Relaxed structures from a DFT study of Al(EtCp)(CH3) adsorbed on Al/Ni-terminated NiAl(110)

They can include metastable forms and reference structures, such as a clean host or a free molecule. Learned potentials proposed many of the starting structures, and made any amorphous part.

A slab (Al33C8H12Ni32), relaxed in rev-vdW-DF2 with the first 32 atoms held:
85
Lattice="9.9787 0 0 -3.3262 9.408 0 0 0 25" pbc="T T F"
Ni 0 0 6
Al 2.495 0 6
Ni 4.989 0 6
Al 7.484 0 6
Al -0.832 2.352 6
Ni 1.663 2.352 6
Al 4.158 2.352 6
Ni 6.652 2.352 6
Ni -1.663 4.704 6
Al 0.832 4.704 6
Ni 3.326 4.704 6
Al 5.821 4.704 6
Al -2.495 7.056 6
Ni 0 7.056 6
Al 2.495 7.056 6
Ni 4.989 7.056 6
Al 0.832 1.176 8.037
Ni 3.326 1.176 8.037
Al 5.821 1.176 8.037
Ni 8.316 1.176 8.037
Ni 0 3.528 8.037
Al 2.495 3.528 8.037
Ni 4.989 3.528 8.037
Al 7.484 3.528 8.037
Al -0.832 5.88 8.037
Ni 1.663 5.88 8.037
Al 4.158 5.88 8.037
Ni 6.653 5.88 8.037
Ni -1.663 8.232 8.037
Al 0.832 8.232 8.037
Ni 3.326 8.232 8.037
Al 5.821 8.232 8.037
Al 2.497 0.004 10.043
Al 7.481 0.003 10.044
Ni 9.972 0.004 10.025
Ni 1.644 2.35 10.03
Ni 3.325 4.717 10.028
Al 5.821 4.707 10.039
Ni 8.315 4.693 10.029
Al -2.484 7.045 10.049
Ni 0.007 7.056 10.029
Ni 4.975 7.066 10.039
Ni 5.004 0.011 10.062
Ni 6.647 2.336 10.06
Al 9.137 2.345 10.082
Al 4.142 2.358 10.066
Al 0.831 4.701 10.066
Al 2.496 7.065 10.078
Ni 8.265 1.11 12.047
Ni 3.298 1.153 11.979
Ni 0.003 3.524 11.998
Ni 4.997 3.567 11.961
Ni 6.656 5.85 11.969
Ni 1.664 5.876 11.993
Ni -1.628 8.235 11.961
Al 2.495 3.532 12.143
Al 0.86 8.22 12.146
Al 5.889 8.188 12.083
Ni 3.365 8.294 12.052
Al 0.805 1.171 12.158
Al 5.77 1.215 12.216
Al 7.5 3.516 12.156
Al -0.828 5.873 12.154
Al 4.152 5.9 12.172
Al 4.21 9.183 14.153
H 3.266 1.17 14.594
H 5.42 2.761 14.753
H -0.372 7.814 14.77
H 6.68 8.392 14.804
C 4.25 0.877 14.965
C 5.382 1.704 15.015
H 1.616 6.243 15.053
C 5.677 8.389 15.259
H 5.438 7.338 15.498
C 1.247 9.007 15.497
C 6.459 0.951 15.584
C 0.288 7.863 15.659
C 0.945 6.504 15.889
C 2.595 9.045 15.895
H 0.186 5.711 15.966
H 7.33 1.398 16.07
H 5.75 8.941 16.213
H 3.12 8.265 16.444
H -0.395 8.091 16.498
H 1.536 6.492 16.817

A slab (Al33C8H12Ni32), relaxed in rev-vdW-DF2 with the first 32 atoms held:
85
Lattice="9.9787 0 0 -3.3262 9.408 0 0 0 25" pbc="T T F"
Ni 0 0 6
Al 2.495 0 6
Ni 4.989 0 6
Al 7.484 0 6
Al -0.832 2.352 6
Ni 1.663 2.352 6
Al 4.158 2.352 6
Ni 6.652 2.352 6
Ni -1.663 4.704 6
Al 0.832 4.704 6
Ni 3.326 4.704 6
Al 5.821 4.704 6
Al -2.495 7.056 6
Ni 0 7.056 6
Al 2.495 7.056 6
Ni 4.989 7.056 6
Al 0.832 1.176 8.037
Ni 3.326 1.176 8.037
Al 5.821 1.176 8.037
Ni 8.316 1.176 8.037
Ni 0 3.528 8.037
Al 2.495 3.528 8.037
Ni 4.989 3.528 8.037
Al 7.484 3.528 8.037
Al -0.832 5.88 8.037
Ni 1.663 5.88 8.037
Al 4.158 5.88 8.037
Ni 6.653 5.88 8.037
Ni -1.663 8.232 8.037
Al 0.832 8.232 8.037
Ni 3.326 8.232 8.037
Al 5.821 8.232 8.037
Al 7.47 0.005 10.045
Ni 1.67 2.341 10.016
Al -0.83 2.355 10.049
Al 0.842 4.699 10.047
Ni 3.336 4.705 10.034
Ni 5.006 7.049 10.039
Al -2.489 7.054 10.041
Ni -0.002 7.051 10.03
Al 2.499 7.056 10.049
Ni -3.317 9.396 10.028
Ni 1.653 9.399 10.03
Al 4.159 2.349 10.062
Ni 6.661 2.373 10.053
Al 5.826 4.709 10.083
Ni 8.306 4.709 10.078
Al -0.834 9.399 10.073
Ni 3.312 1.171 11.988
Ni 8.294 1.205 11.956
Ni 0.002 3.529 11.955
Ni 4.974 3.528 11.991
Ni 1.683 5.884 11.971
Ni 6.664 5.961 12.043
Ni -1.7 8.184 12.028
Ni 3.292 8.236 11.975
Al 0.823 1.178 12.137
Al 5.803 1.176 12.137
Al 2.488 3.523 12.144
Al -0.787 5.869 12.144
Al 5.752 8.283 12.098
Al 4.165 5.893 12.169
Al 0.811 8.23 12.171
Al 7.472 3.574 12.291
Al 7.356 6.894 14.153
H 4.915 3.548 14.387
H 8.022 2.364 14.627
H 0.062 4.116 14.773
C 7.914 3.422 14.87
C -0.979 4.328 15.01
H 5.91 1.356 15.14
H -2.161 9.285 15.072
H 6.093 8.91 15.215
C -2.873 8.485 15.328
C 5.365 3.457 15.408
C 6.735 4.044 15.363
C -1.468 5.533 15.552
H 4.284 1.61 15.798
C 5.317 1.987 15.823
C 7.081 5.352 15.768
H -0.852 6.332 15.97
H 4.723 4.067 16.065
H 6.443 5.993 16.377
H -2.734 8.232 16.393
H 5.718 1.845 16.837

A slab (Al33C8H12Ni32), relaxed in rev-vdW-DF2 with the first 32 atoms held:
85
Lattice="9.9787 0 0 -3.3262 9.408 0 0 0 25" pbc="T T F"
Ni 0 0 6
Al 2.495 0 6
Ni 4.989 0 6
Al 7.484 0 6
Al -0.832 2.352 6
Ni 1.663 2.352 6
Al 4.158 2.352 6
Ni 6.652 2.352 6
Ni -1.663 4.704 6
Al 0.832 4.704 6
Ni 3.326 4.704 6
Al 5.821 4.704 6
Al -2.495 7.056 6
Ni 0 7.056 6
Al 2.495 7.056 6
Ni 4.989 7.056 6
Al 0.832 1.176 8.037
Ni 3.326 1.176 8.037
Al 5.821 1.176 8.037
Ni 8.316 1.176 8.037
Ni 0 3.528 8.037
Al 2.495 3.528 8.037
Ni 4.989 3.528 8.037
Al 7.484 3.528 8.037
Al -0.832 5.88 8.037
Ni 1.663 5.88 8.037
Al 4.158 5.88 8.037
Ni 6.653 5.88 8.037
Ni -1.663 8.232 8.037
Al 0.832 8.232 8.037
Ni 3.326 8.232 8.037
Al 5.821 8.232 8.037
Al 2.485 0.005 10.047
Ni 9.97 -0.001 10.032
Al 4.157 2.349 10.049
Ni 1.657 2.363 10.015
Ni -1.653 4.713 10.028
Ni 3.317 4.717 10.029
Al 5.834 4.699 10.046
Ni 0.003 7.062 10.029
Al 2.489 7.059 10.041
Ni 4.972 7.062 10.04
Al 7.479 7.057 10.05
Ni 6.644 2.329 10.058
Al -0.832 2.357 10.06
Al 0.834 4.713 10.071
Ni 1.673 9.405 10.079
Al 4.152 9.402 10.086
Ni 3.327 1.179 11.956
Ni 8.333 1.182 11.988
Ni 0.015 3.534 11.986
Ni 5.01 3.498 11.957
Ni 1.696 5.927 12.024
Ni 6.686 5.877 11.976
Ni 3.313 8.143 12.047
Ni -1.684 8.229 11.971
Al 0.841 1.182 12.142
Al 2.505 3.526 12.137
Al 7.503 3.533 12.136
Al 4.227 5.828 12.102
Al 0.783 8.246 12.139
Al -0.813 5.883 12.17
Al 5.813 8.222 12.163
Al 5.835 1.127 12.31
Al 2.574 7.195 14.147
H 8.38 1.302 14.339
H 5.513 2.352 14.63
H 3.365 0.747 14.753
C 5.537 1.284 14.855
C 4.388 0.461 14.998
H 2.021 4.809 15.037
H 3.738 5.166 15.283
C 2.724 5.601 15.336
C 6.668 0.578 15.355
C 8.069 1.085 15.392
C 1.46 8.632 15.537
H 5.802 8.591 15.476
C 2.899 8.71 15.763
H 8.092 2.072 15.889
H 0.788 7.874 15.943
C 9.09 0.142 16.017
H 0.119 0.582 15.98
H 2.524 5.857 16.39
H 3.48 8.022 16.377
H 5.528 9.335 17.071

A slab (Al33C8H12Ni32), relaxed in rev-vdW-DF2 with the first 32 atoms held:
85
Lattice="9.9787 0 0 -3.3262 9.408 0 0 0 25" pbc="T T F"
Ni 0 0 6
Al 2.495 0 6
Ni 4.989 0 6
Al 7.484 0 6
Al -0.832 2.352 6
Ni 1.663 2.352 6
Al 4.158 2.352 6
Ni 6.652 2.352 6
Ni -1.663 4.704 6
Al 0.832 4.704 6
Ni 3.326 4.704 6
Al 5.821 4.704 6
Al -2.495 7.056 6
Ni 0 7.056 6
Al 2.495 7.056 6
Ni 4.989 7.056 6
Al 0.832 1.176 8.037
Ni 3.326 1.176 8.037
Al 5.821 1.176 8.037
Ni 8.316 1.176 8.037
Ni 0 3.528 8.037
Al 2.495 3.528 8.037
Ni 4.989 3.528 8.037
Al 7.484 3.528 8.037
Al -0.832 5.88 8.037
Ni 1.663 5.88 8.037
Al 4.158 5.88 8.037
Ni 6.653 5.88 8.037
Ni -1.663 8.232 8.037
Al 0.832 8.232 8.037
Ni 3.326 8.232 8.037
Al 5.821 8.232 8.037
Ni 0.005 0.012 10.029
Al 4.166 2.343 10.047
Ni 6.664 2.349 10.015
Ni 1.667 2.357 10.029
Ni -1.649 4.699 10.029
Al 0.835 4.699 10.04
Al 5.818 4.702 10.049
Ni 0.011 7.042 10.04
Al 7.473 7.067 10.046
Al -0.83 9.404 10.049
Ni 1.665 9.399 10.033
Al 7.488 0 10.061
Al -0.825 2.356 10.07
Ni 3.318 4.711 10.078
Al 2.49 7.048 10.087
Ni 4.97 7.041 10.057
Ni 3.33 1.155 11.971
Ni 8.317 1.192 11.986
Ni 4.99 3.527 11.955
Ni 0.032 3.575 12.023
Ni 1.582 5.836 12.047
Ni 6.615 5.888 11.957
Ni 3.326 8.248 11.989
Ni -1.677 8.263 11.976
Al 5.823 1.185 12.142
Al 2.522 3.486 12.142
Al 7.478 3.535 12.137
Al -0.906 5.928 12.1
Al 5.819 8.25 12.137
Al 0.827 1.194 12.17
Al 0.825 8.22 12.164
Al 4.105 5.873 12.302
Al 0.915 4.82 14.146
H 3.446 8.297 14.324
H 5.357 5.91 14.638
H 4.512 3.367 14.776
C 4.336 5.597 14.866
H -1.164 3.528 15.043
C 3.917 4.248 15.013
H -1.398 5.272 15.248
C -0.653 4.461 15.326
C 3.307 6.451 15.355
C 3.344 7.941 15.38
C 2.615 4.24 15.548
H 1.205 8.343 15.467
C 2.234 5.631 15.763
H 4.275 8.279 15.87
H 5.552 0.302 15.957
H 2.108 3.366 15.961
C 2.128 8.615 16.004
H -0.356 4.381 16.385
H 1.393 5.969 16.368
H 2.002 8.331 17.06

A slab (Al33C8H12Ni32), relaxed in rev-vdW-DF2 with the first 32 atoms held:
85
Lattice="9.9787 0 0 -3.3262 9.408 0 0 0 25" pbc="T T F"
Ni 0 0 6
Al 2.495 0 6
Ni 4.989 0 6
Al 7.484 0 6
Al -0.832 2.352 6
Ni 1.663 2.352 6
Al 4.158 2.352 6
Ni 6.652 2.352 6
Ni -1.663 4.704 6
Al 0.832 4.704 6
Ni 3.326 4.704 6
Al 5.821 4.704 6
Al -2.495 7.056 6
Ni 0 7.056 6
Al 2.495 7.056 6
Ni 4.989 7.056 6
Al 0.832 1.176 8.037
Ni 3.326 1.176 8.037
Al 5.821 1.176 8.037
Ni 8.316 1.176 8.037
Ni 0 3.528 8.037
Al 2.495 3.528 8.037
Ni 4.989 3.528 8.037
Al 7.484 3.528 8.037
Al -0.832 5.88 8.037
Ni 1.663 5.88 8.037
Al 4.158 5.88 8.037
Ni 6.653 5.88 8.037
Ni -1.663 8.232 8.037
Al 0.832 8.232 8.037
Ni 3.326 8.232 8.037
Al 5.821 8.232 8.037
Ni 1.687 2.342 10.043
Al -0.831 2.358 10.045
Ni -1.651 4.712 10.023
Ni 3.33 4.698 10.034
Ni 0.001 7.057 10.035
Ni 4.991 7.053 10.027
Ni -3.322 9.399 10.019
Ni 4.979 0.012 10.062
Ni 6.643 2.337 10.064
Al 4.166 2.353 10.066
Al 0.838 4.703 10.055
Al 5.829 4.704 10.061
Al -2.493 7.055 10.067
Al 2.496 7.052 10.053
Al -0.83 9.4 10.052
Al 4.153 9.403 10.054
Ni 3.317 1.163 12.031
Ni 8.307 1.175 11.958
Ni 0.003 3.538 11.972
Ni 5.005 3.533 11.986
Ni 1.668 5.875 11.985
Ni 6.656 5.885 11.993
Ni -1.661 8.239 11.996
Ni 3.332 8.222 11.968
Al 0.8 1.188 12.1
Al 7.504 3.549 12.124
Al 4.167 5.874 12.148
Al 0.837 8.225 12.148
Al 2.494 3.524 12.164
Al -0.829 5.885 12.171
Al 5.822 8.232 12.155
Al 5.815 1.166 12.289
Al 2.93 0.93 14.304
H 3.084 7.958 14.317
H 7.307 1.567 14.621
H 0.398 1.264 14.964
C 6.274 1.457 14.954
H 5.562 3.578 15.006
C 5.382 2.526 15.225
C 1.255 0.683 15.345
H -2.369 9.029 15.318
C 5.685 0.243 15.394
C 2.987 8.297 15.375
H 5.068 8.94 15.501
C 4.215 2.001 15.8
C 4.396 0.553 15.894
H 4.804 7.24 15.942
H 2.313 7.568 15.856
C 4.378 8.253 16.013
H 3.419 2.577 16.272
H 1.401 0.967 16.401
H 0.47 9.287 16.509
H 4.342 8.541 17.074
